Relaxed structures from a DFT study of one H2O molecule in organosilicate glass (SiCOH) with one methyl group to each Si (modelled as Si22C22O33H66)

They can include metastable forms, forms that only their symmetry keeps from distorting, and reference structures, such as a clean host or a free molecule. Many lattices were held, and may come from another functional. Learned potentials proposed many of the starting structures, and made any amorphous part.

A cell of the film with one added H2O (22 C, 68 H, 34 O and 22 Si atoms), relaxed in r2SCAN+rVV10:
146
Lattice="11.8319 -0.1017 0.5703 -0.1065 12.2159 -0.0664 0.5727 -0.072 11.2829" pbc="T T T"
H 1.649 7.727 0.238
H 6.035 5.193 0.292
Si 1.682 0.911 0.444
H 2.654 6.28 0.455
O 5.188 1.825 0.666
O 11.676 5.032 0.726
H 11.319 1.837 0.756
H 4.788 6.342 0.772
H 8.343 4.36 0.851
C 1.922 6.933 0.938
O 1.096 11.66 0.9
C 5.366 5.476 1.109
Si 7.306 11.237 1.131
H 9.027 0.85 1.313
H 4.672 4.65 1.298
H 9.754 11.499 1.275
Si 0.448 5.956 1.43
O 7.3 9.654 1.507
C 8.877 12.045 1.639
O 2.083 1.831 1.729
Si 8.228 8.351 1.748
H 2.405 7.382 1.811
H 3.225 9.685 1.797
O 0.014 9.468 1.85
O 6.02 11.928 1.885
Si 5.621 1.246 2.114
Si 1.025 10.69 2.206
O 7.334 7.133 2.273
H 9.757 3.337 2.597
O 0.855 4.887 2.585
Si 6.293 5.941 2.625
O 11.107 6.822 2.576
O 6.815 2.142 2.695
C 2.717 10.126 2.661
H 8.935 12.1 2.73
O 9.333 8.722 2.896
H 3.333 10.967 3.004
O 4.319 1.312 3.09
Si 2.842 1.986 3.143
Si 10.885 8.298 3.206
O 7.13 4.714 3.264
O 2.958 3.56 3.506
H 2.698 9.388 3.47
O 0.328 11.504 3.459
C 9.38 3.044 3.582
H 5.799 9.706 3.567
Si 7.54 3.203 3.712
H 9.703 2.016 3.779
O 5.274 6.496 3.757
Si 1.845 4.715 3.859
O 2.668 6.097 4.115
H 8.979 10.275 4.238
O 1.981 1.279 4.306
H 9.862 3.7 4.317
H 6.955 8.702 4.455
C 6.258 9.54 4.545
H 10.173 11.203 4.454
H 0.51 8.274 4.589
Si 0.973 0.115 4.834
Si 4.073 6.519 4.838
H 6.822 10.441 4.81
O 9.277 11.021 4.784
C 11.259 8.273 5.008
C 0.849 4.257 5.338
O 3.912 8.057 5.341
H 5.849 2.732 5.441
C 6.938 2.836 5.425
H 10.779 7.411 5.48
H 10.923 9.172 5.531
H 10.727 1.342 5.72
H 11.996 3.338 5.671
H 0.254 5.111 5.683
O 1.697 11.336 5.737
H 7.364 1.888 5.777
Si 4.987 9.2 5.816
H 4.4 4.34 5.944
H 3.971 1.327 5.984
H 7.216 3.617 6.14
O 4.182 10.558 6.138
H 1.487 3.932 6.166
C 11.387 0.721 6.332
C 4.404 5.388 6.259
H 8.46 7.695 6.279
H 9.134 6.06 6.426
H 7.384 6.301 6.397
H 5.374 5.594 6.722
H 10.777 -0.082 6.757
C 8.326 6.721 6.761
Si 2.968 11.428 6.778
C 3.671 0.959 6.969
H 3.641 5.511 7.033
H 7.231 11.58 7.064
H 11.763 1.339 7.156
O 5.707 8.653 7.169
H 2.903 1.634 7.368
H 9.519 3.264 7.42
H 4.545 1.002 7.625
H 8.425 10.546 7.849
H 1.63 5.762 7.926
C 7.839 11.465 7.968
H 8.645 0.089 8.069
H 8.168 2.497 8.273
H 2.047 9.703 8.269
C 9.187 2.882 8.392
C 2.455 10.712 8.4
Si 8.356 6.89 8.598
H 9.835 2.038 8.655
H 4.287 3.025 8.742
H 1.815 4.166 8.67
Si 5.766 8.574 8.787
C 1.716 5.236 8.883
H 1.678 11.322 8.871
O 9.726 7.653 9.027
H 3.381 7.961 9.083
H 3.299 10.664 9.095
O 7.123 7.773 9.169
H 11.526 9.996 9.246
O 8.285 5.428 9.313
H 2.63 5.573 9.373
H 4.487 6.596 9.363
O 5.818 10.074 9.415
C 4.346 7.673 9.507
Si 6.779 11.388 9.466
O 5.93 0.49 9.617
H 5.726 3.611 9.59
C 4.766 3.099 9.721
Si 9.268 4.176 9.709
O 10.806 4.726 9.779
H 0.509 0.977 10.001
C 11.047 9.843 10.218
H 1.216 2.575 10.342
H 10.172 10.5 10.263
H 4.143 3.736 10.36
Si 10.521 8.093 10.376
Si 5.009 1.463 10.531
Si 12.055 5.48 10.467
O 11.802 7.094 10.524
H 4.311 7.865 10.581
O 3.596 0.693 10.812
C 0.888 1.633 10.792
O 7.696 11.324 10.807
H 11.754 10.138 11.001
H 7.806 3.104 11.418
C 8.819 3.513 11.366
H 9.517 2.709 11.623
O 9.547 7.86 11.663

A cell of the film with one added H2O (22 C, 68 H, 34 O and 22 Si atoms), relaxed in r2SCAN+rVV10:
146
Lattice="11.8319 -0.1017 0.5703 -0.1065 12.2159 -0.0664 0.5727 -0.072 11.2829" pbc="T T T"
H 1.694 7.813 0.357
Si 1.579 1.06 0.497
H 8.415 3.608 0.52
O 5.073 1.907 0.619
H 2.67 6.351 0.631
H 4.848 6.365 0.636
O 1.128 11.701 0.697
O 11.646 5.208 0.906
C 5.509 5.537 0.911
H 4.908 4.626 1.004
H 11.076 1.645 1.074
C 1.947 7.037 1.085
Si 7.334 11.352 1.169
O 7.203 9.756 1.425
H 9.77 11.52 1.462
Si 0.455 6.1 1.61
H 3.219 9.737 1.64
Si 8.114 8.452 1.722
H 9.073 0.868 1.775
O 6.014 12.052 1.846
O 2.071 1.733 1.898
H 2.438 7.511 1.939
C 8.89 12.01 1.891
Si 5.63 1.375 2.043
Si 1.032 10.783 2.042
O 11.812 9.474 2.329
O 7.15 7.349 2.365
O 6.871 2.268 2.523
H 9.954 3.122 2.547
Si 6.397 5.92 2.475
C 2.717 10.19 2.501
O 0.857 4.985 2.725
O 7.524 4.803 2.809
O 11.147 6.971 2.811
O 9.278 8.845 2.779
H 3.345 11.027 2.833
H 8.914 11.843 2.973
O 4.421 1.447 3.138
Si 10.812 8.512 3.2
O 0.388 11.701 3.235
Si 2.883 1.97 3.265
H 2.7 9.457 3.315
C 9.487 2.962 3.525
Si 7.674 3.327 3.489
O 2.903 3.544 3.622
O 5.386 5.978 3.744
H 9.71 1.943 3.852
Si 1.874 4.768 3.969
H 6.15 10.421 4.135
H 9.971 3.66 4.22
O 2.776 6.111 4.164
O 2.186 1.153 4.474
Si 1.027 0.03 4.736
H 0.235 8.877 4.724
Si 4.251 6.421 4.801
H 7.21 9.148 4.753
O 4.325 8.032 5.02
C 11.011 8.766 5.009
C 6.485 9.915 5.048
H 5.809 3.422 5.075
H 4.963 1.005 5.183
C 6.89 3.274 5.16
H 10.573 9.717 5.329
C 0.916 4.39 5.492
O 1.561 10.99 5.461
H 10.518 7.962 5.563
H 10.956 1.442 5.742
H 7.047 2.31 5.654
H 6.991 10.653 5.681
H 7.284 4.062 5.809
H 0.338 5.264 5.813
H 12.047 3.468 5.883
Si 5.057 9.167 5.927
O 5.149 0.748 6.099
H 4.669 12.068 6.113
C 11.472 0.639 6.275
H 1.569 4.092 6.319
H 4.192 4.454 6.293
H 1.976 8.037 6.338
O 3.968 10.337 6.274
C 4.408 5.522 6.405
H 7.378 6.223 6.426
H 9.146 6.184 6.393
H 8.288 7.731 6.37
H 10.628 12.08 6.441
Si 2.39 10.428 6.748
C 8.279 6.721 6.793
H 5.4 5.615 6.853
H 3.692 5.936 7.122
H 11.846 1.044 7.221
H 10.14 4.066 7.154
C 1.774 8.729 7.163
O 5.478 8.457 7.329
H 0.694 8.719 7.346
H 7.284 0.521 7.408
H 8.692 3.079 7.385
C 9.655 3.351 7.825
H 2.81 0.4 7.856
H 10.275 2.452 7.854
H 8.864 -0.089 7.97
H 1.717 5.749 8.111
H 2.265 8.34 8.062
C 2.279 11.659 8.118
C 7.931 0.391 8.283
H 4.77 2.44 8.274
H 1.242 11.833 8.423
Si 8.328 6.822 8.636
H 8.182 1.379 8.672
Si 5.958 8.704 8.864
O 6.753 10.116 8.928
O 9.629 7.723 9.031
H 2.834 11.35 9.008
H 6.192 3.056 9.121
H 2.086 4.339 9.115
C 1.831 5.404 9.143
O 6.98 7.502 9.233
C 5.144 2.766 9.253
O 8.429 5.371 9.355
H 11.495 10.035 9.372
Si 9.474 4.117 9.497
Si 6.975 11.614 9.497
H 4.595 3.663 9.56
H 2.673 5.942 9.588
O 10.943 4.687 9.919
H 3.882 9.533 9.914
O 5.629 0.028 9.951
H 3.981 7.76 9.964
C 4.559 8.684 10.053
C 10.956 9.88 10.312
H 10.105 10.569 10.323
Si 10.4 8.132 10.408
Si 4.952 1.41 10.479
Si 12.085 5.578 10.621
O 11.697 7.162 10.578
O 3.382 1.097 10.733
H 12.241 1.354 10.702
H 7.826 2.735 10.752
C 8.88 3.01 10.848
H 9.47 2.088 10.899
O 7.883 11.563 10.85
C 0.671 1.841 11.124
H 0.827 2.92 11.054
H 4.95 8.733 11.076
H 11.634 10.136 11.132
H 6.791 5.327 11.37
O 9.369 7.845 11.64

A cell of the film with one added H2O (22 C, 68 H, 34 O and 22 Si atoms), relaxed in r2SCAN+rVV10:
146
Lattice="11.8319 -0.1017 0.5703 -0.1065 12.2159 -0.0664 0.5727 -0.072 11.2829" pbc="T T T"
H 5.983 5.262 0.277
H 1.587 7.675 0.27
Si 1.666 0.902 0.424
H 2.554 6.202 0.474
O 5.154 1.76 0.678
H 11.258 1.759 0.832
H 8.233 4.058 0.765
O 1.131 11.608 0.786
O 11.556 5.032 0.859
H 4.616 6.183 0.912
C 1.861 6.886 0.973
H 9.823 11.573 1.056
C 5.345 5.406 1.155
Si 7.387 11.313 1.152
H 4.802 4.475 1.351
O 7.279 9.716 1.406
Si 0.388 5.952 1.54
H 9.134 0.858 1.635
H 3.256 9.566 1.584
O 2.101 1.754 1.743
Si 8.168 8.389 1.667
C 9.015 11.985 1.67
H 2.388 7.335 1.818
O 0.025 9.437 1.77
O 6.15 11.999 1.993
Si 5.638 1.286 2.146
Si 1.088 10.627 2.087
O 7.186 7.257 2.227
C 2.787 10.02 2.463
H 9.819 3.237 2.617
Si 6.338 5.932 2.607
O 6.771 2.277 2.685
O 0.835 4.875 2.674
H 9.227 11.75 2.717
O 11.1 6.835 2.754
O 9.306 8.746 2.765
H 3.426 10.855 2.779
O 4.333 1.292 3.122
O 7.398 4.807 3.078
Si 2.85 1.961 3.155
Si 10.832 8.378 3.186
H 2.79 9.288 3.279
O 0.489 11.457 3.359
O 2.977 3.542 3.482
C 9.415 2.975 3.602
Si 7.597 3.296 3.673
H 9.653 1.932 3.82
H 6.263 9.844 3.816
Si 1.885 4.696 3.895
O 5.378 6.276 3.874
O 2.732 6.075 4.116
O 1.973 1.299 4.333
H 9.929 3.615 4.33
H 7.31 11.945 4.372
H 6.958 8.374 4.488
H 0.3 8.708 4.693
Si 1.032 0.039 4.767
O 8.184 0.191 4.804
C 6.543 9.349 4.753
Si 4.122 6.489 4.869
C 11.068 8.594 5
H 0.277 3.395 5.198
O 4.028 8.076 5.232
H 7.344 9.921 5.23
H 5.746 3.369 5.257
H 10.631 9.538 5.341
C 6.823 3.195 5.352
C 0.949 4.232 5.412
H 10.694 1.1 5.624
H 10.596 7.778 5.554
H 8.242 -0.099 5.724
O 1.813 11.297 5.662
H 6.969 2.202 5.787
H 0.34 5.075 5.76
Si 5.079 9.169 5.844
H 4.133 1.339 5.901
H 7.227 3.942 6.042
O 4.343 10.6 5.985
C 11.372 0.51 6.247
H 1.611 3.929 6.229
H 4.133 4.441 6.271
H 8.402 7.663 6.26
C 4.305 5.511 6.426
H 9.074 6.029 6.354
H 7.324 6.274 6.381
H 10.712 11.86 6.559
C 8.278 6.683 6.729
Si 3.107 11.43 6.663
C 3.781 0.971 6.869
H 5.298 5.625 6.87
H 11.665 1.119 7.109
H 2.986 1.638 7.222
H 3.577 5.864 7.162
H 7.062 11.498 7.152
H 9.669 3.377 7.302
O 5.537 8.653 7.315
H 4.616 1.025 7.573
H 8.415 10.59 7.87
H 8.526 0.157 7.982
H 8.258 2.564 7.996
H 1.58 5.616 8.049
C 7.788 11.482 7.976
H 2.283 9.65 8.143
C 9.27 2.92 8.215
C 2.632 10.68 8.284
H 9.893 2.05 8.452
Si 8.354 6.834 8.565
H 4.335 3.063 8.748
H 1.815 11.244 8.747
H 1.856 4.095 8.903
Si 5.775 8.563 8.914
C 1.692 5.168 9.042
O 9.741 7.589 8.963
H 3.464 10.679 8.995
O 7.142 7.731 9.154
H 11.608 9.883 9.224
O 8.287 5.373 9.282
H 2.583 5.596 9.504
H 3.418 8.051 9.467
O 5.935 10.055 9.55
Si 6.799 11.429 9.531
O 5.89 0.482 9.604
H 5.81 3.594 9.571
Si 9.257 4.099 9.643
H 4.475 6.625 9.585
C 4.83 3.126 9.721
C 4.408 7.702 9.77
O 10.778 4.649 9.864
C 11.067 9.774 10.17
H 10.219 10.468 10.151
Si 10.485 8.041 10.341
H 4.244 3.795 10.36
Si 4.994 1.478 10.523
H 1.127 2.643 10.494
H 12.319 0.956 10.573
Si 12 5.423 10.577
O 11.748 7.038 10.566
O 3.548 0.76 10.738
H 4.505 7.861 10.847
O 7.746 11.524 10.843
C 0.837 1.653 10.854
H 11.741 10.063 10.983
H 7.665 2.956 11.177
C 8.702 3.299 11.202
H 9.333 2.425 11.405
O 9.439 7.835 11.573

A cell of the film with one added H2O (22 C, 68 H, 34 O and 22 Si atoms), relaxed in r2SCAN+rVV10:
146
Lattice="11.8319 -0.1017 0.5703 -0.1065 12.2159 -0.0664 0.5727 -0.072 11.2829" pbc="T T T"
H 1.605 7.666 0.283
Si 1.663 0.892 0.393
O 8.914 8.004 0.409
H 2.572 6.207 0.58
H 11.286 1.792 0.709
O 5.132 1.892 0.652
H 8.331 4.186 0.802
O 11.559 5.062 0.783
H 4.713 6.249 0.823
O 1.08 11.619 0.774
C 1.841 6.893 1.017
C 5.45 5.475 1.058
Si 7.298 11.304 1.111
H 9.739 11.59 1.115
H 4.92 4.524 1.174
H 8.998 0.925 1.293
Si 0.338 5.962 1.503
O 7.258 9.738 1.541
H 3.221 9.607 1.597
C 8.886 12.103 1.571
O 2.055 1.759 1.715
Si 8.184 8.435 1.782
H 2.309 7.367 1.883
O 6.017 12.009 1.854
Si 5.593 1.315 2.093
Si 1.054 10.664 2.098
O 7.26 7.247 2.328
O 11.841 9.351 2.359
C 2.76 10.078 2.471
H 9.796 3.134 2.642
Si 6.331 5.944 2.598
O 6.779 2.225 2.665
O 0.72 4.875 2.652
O 11.021 6.853 2.66
H 9.036 12.109 2.654
H 3.401 10.921 2.761
O 9.303 8.821 2.911
O 4.303 1.344 3.084
Si 2.807 1.979 3.124
O 7.304 4.776 3.156
Si 10.852 8.372 3.216
H 2.775 9.365 3.302
O 2.895 3.565 3.437
O 0.444 11.5 3.358
C 9.374 2.936 3.633
Si 7.554 3.252 3.68
O 5.261 6.306 3.762
H 9.609 1.901 3.904
Si 1.783 4.692 3.865
H 6.309 9.933 3.999
O 2.618 6.074 4.09
H 8.969 10.463 4.197
O 1.97 1.304 4.319
H 9.887 3.603 4.337
H 6.895 8.349 4.536
H 0.467 8.465 4.618
O 9.21 11.241 4.727
Si 1.013 0.06 4.771
Si 4.033 6.472 4.801
C 6.492 9.304 4.877
C 11.219 8.454 5.016
O 3.921 8.05 5.19
H 5.731 3.077 5.313
C 6.822 3.016 5.365
C 0.861 4.215 5.386
H 8.496 11.347 5.369
H 10.888 9.402 5.451
H 7.254 9.778 5.503
H 10.727 7.636 5.551
O 1.797 11.279 5.627
H 0.255 5.057 5.742
H 10.738 1.195 5.772
H 7.079 2.028 5.765
H 12.022 3.275 5.75
H 4.1 1.28 5.909
Si 4.974 9.089 5.88
H 7.171 3.768 6.08
H 4.113 4.379 6.117
O 4.28 10.53 6.076
H 1.533 3.915 6.196
C 11.442 0.587 6.346
C 4.291 5.442 6.312
H 8.443 7.715 6.305
H 7.344 6.34 6.438
H 9.093 6.08 6.473
H 5.307 5.543 6.706
Si 3.041 11.399 6.688
H 10.778 11.963 6.704
C 8.291 6.752 6.801
C 3.744 0.93 6.882
H 3.605 5.759 7.103
H 7.147 11.713 7.072
H 11.837 1.194 7.17
H 2.955 1.612 7.222
H 9.487 3.494 7.294
O 5.365 8.458 7.327
H 4.577 0.985 7.589
H 8.384 10.642 7.784
C 7.815 11.568 7.932
H 8.627 0.187 8.03
H 1.576 5.793 7.993
H 8.184 2.61 8.109
C 9.191 3.023 8.238
H 2.132 9.666 8.18
C 2.495 10.693 8.306
H 9.878 2.189 8.418
Si 8.316 6.938 8.635
H 4.231 3.048 8.711
H 1.676 11.282 8.729
H 1.849 4.24 8.79
Si 5.681 8.588 8.91
C 1.687 5.307 8.968
H 3.308 10.695 9.039
O 9.682 7.706 9.061
O 7.085 7.83 9.193
H 11.538 9.983 9.251
O 5.805 10.155 9.328
O 8.249 5.479 9.358
H 2.578 5.715 9.448
Si 6.768 11.455 9.445
O 5.942 0.568 9.609
H 5.652 3.677 9.562
H 3.369 8.135 9.619
C 4.704 3.142 9.691
Si 9.245 4.208 9.658
O 10.775 4.769 9.782
H 4.426 6.718 9.813
H 0.546 1.057 9.907
C 4.37 7.807 9.912
C 11.041 9.878 10.221
H 10.183 10.559 10.229
H 4.063 3.768 10.323
H 1.204 2.637 10.392
Si 10.477 8.144 10.413
Si 4.978 1.516 10.509
Si 11.998 5.519 10.522
O 11.742 7.132 10.579
O 3.584 0.709 10.762
C 0.883 1.658 10.759
O 7.681 11.343 10.78
H 4.51 8.053 10.968
H 11.745 10.181 11.002
H 7.76 3.034 11.271
C 8.784 3.414 11.251
H 9.461 2.57 11.43
H 6.703 5.323 11.488

A cell of the film (22 C, 66 H, 33 O and 22 Si atoms), relaxed in r2SCAN+rVV10:
143
Lattice="11.8319 -0.1017 0.5703 -0.1065 12.2159 -0.0664 0.5727 -0.072 11.2829" pbc="T T T"
H 1.734 7.835 0.324
Si 1.606 1.1 0.496
H 8.463 3.53 0.542
O 5.146 1.892 0.586
H 2.711 6.375 0.593
H 4.917 6.326 0.679
O 1.143 11.744 0.694
O 11.675 5.222 0.902
H 11.11 1.714 1.041
C 5.548 5.497 1.014
H 4.918 4.61 1.144
C 1.99 7.058 1.051
Si 7.377 11.362 1.196
O 7.241 9.759 1.408
H 9.814 11.544 1.469
Si 0.5 6.123 1.592
H 3.257 9.786 1.594
Si 8.145 8.449 1.711
O 0.023 9.605 1.749
H 9.102 0.873 1.85
O 2.077 1.79 1.895
H 2.483 7.532 1.905
C 8.934 12.007 1.927
O 6.058 12.059 1.874
Si 5.66 1.381 2.035
Si 1.069 10.816 2.032
O 7.2 7.352 2.391
O 6.888 2.299 2.512
C 2.763 10.23 2.465
Si 6.42 5.944 2.571
O 0.913 5.015 2.709
O 9.324 8.862 2.742
H 9.933 3.104 2.803
O 11.2 6.998 2.797
H 3.388 11.07 2.794
O 7.51 4.819 2.993
H 8.976 11.799 3.002
O 4.43 1.465 3.088
Si 10.853 8.536 3.182
O 0.433 11.727 3.234
Si 2.913 2.009 3.255
H 2.761 9.493 3.275
Si 7.603 3.305 3.593
O 2.956 3.584 3.62
C 9.405 2.923 3.746
O 5.399 6.094 3.82
Si 1.912 4.797 3.968
H 5.894 10.577 3.993
H 9.59 1.889 4.051
O 2.788 6.152 4.2
O 2.209 1.207 4.471
H 9.852 3.589 4.494
H 7.082 9.39 4.553
Si 1.076 0.058 4.733
H 0.257 8.881 4.714
Si 4.24 6.527 4.853
C 6.33 10.115 4.885
H 5.602 3.29 5.013
O 4.266 8.142 5.045
C 11.035 8.792 4.992
C 6.671 3.131 5.187
H 0.249 3.56 5.272
H 10.615 9.752 5.307
O 1.633 11.023 5.442
C 0.931 4.391 5.47
H 10.521 7.999 5.544
H 6.842 10.893 5.46
H 6.793 2.119 5.593
H 10.979 1.431 5.758
H 0.334 5.255 5.783
H 7.001 3.843 5.948
Si 5.046 9.29 5.904
C 11.521 0.645 6.289
H 1.573 4.101 6.308
H 8.251 7.551 6.301
H 4.231 4.591 6.39
H 7.521 5.951 6.404
H 9.28 6.116 6.425
H 1.958 8.073 6.4
C 4.425 5.666 6.474
O 3.963 10.365 6.458
H 10.699 12.072 6.478
C 8.345 6.567 6.774
Si 2.365 10.471 6.793
H 5.423 5.798 6.898
H 11.903 1.069 7.223
H 10.194 3.992 7.181
H 3.713 6.08 7.195
O 5.712 8.558 7.197
H 0.577 8.806 7.219
C 1.671 8.792 7.177
H 7.374 0.314 7.361
H 8.695 3.078 7.383
C 9.664 3.298 7.841
H 2.692 0.449 7.93
H 10.238 2.37 7.87
H 8.833 12.031 7.966
H 1.735 5.739 8.104
H 2.032 8.418 8.141
C 2.138 11.705 8.149
C 7.978 0.281 8.273
H 4.662 2.516 8.313
H 1.078 11.878 8.365
H 8.176 1.308 8.585
Si 8.333 6.743 8.612
Si 6.004 8.667 8.791
H 6.222 2.972 9.011
O 9.6 7.691 9.012
H 2.09 4.317 9.096
C 1.842 5.384 9.133
O 6.819 10.038 9.083
H 2.614 11.393 9.083
C 5.173 2.764 9.25
O 6.953 7.404 9.155
O 8.45 5.318 9.383
H 11.475 10.016 9.364
Si 9.496 4.065 9.516
Si 7.012 11.573 9.537
H 4.739 3.693 9.636
H 2.685 5.91 9.589
H 3.877 7.732 9.604
H 3.873 9.507 9.689
C 4.488 8.611 9.826
O 5.659 0.014 9.921
O 10.966 4.635 9.929
C 10.932 9.85 10.298
H 10.079 10.536 10.316
Si 10.382 8.1 10.382
Si 4.994 1.396 10.47
O 11.684 7.134 10.538
Si 12.096 5.559 10.611
O 3.426 1.106 10.744
H 12.287 1.391 10.677
H 7.853 2.685 10.777
H 9.492 2.02 10.894
C 8.911 2.949 10.862
H 4.773 8.562 10.883
O 7.923 11.622 10.884
H 0.884 2.963 11.015
C 0.714 1.887 11.095
H 11.606 10.1 11.124
H 6.84 5.221 11.496
O 9.366 7.811 11.626
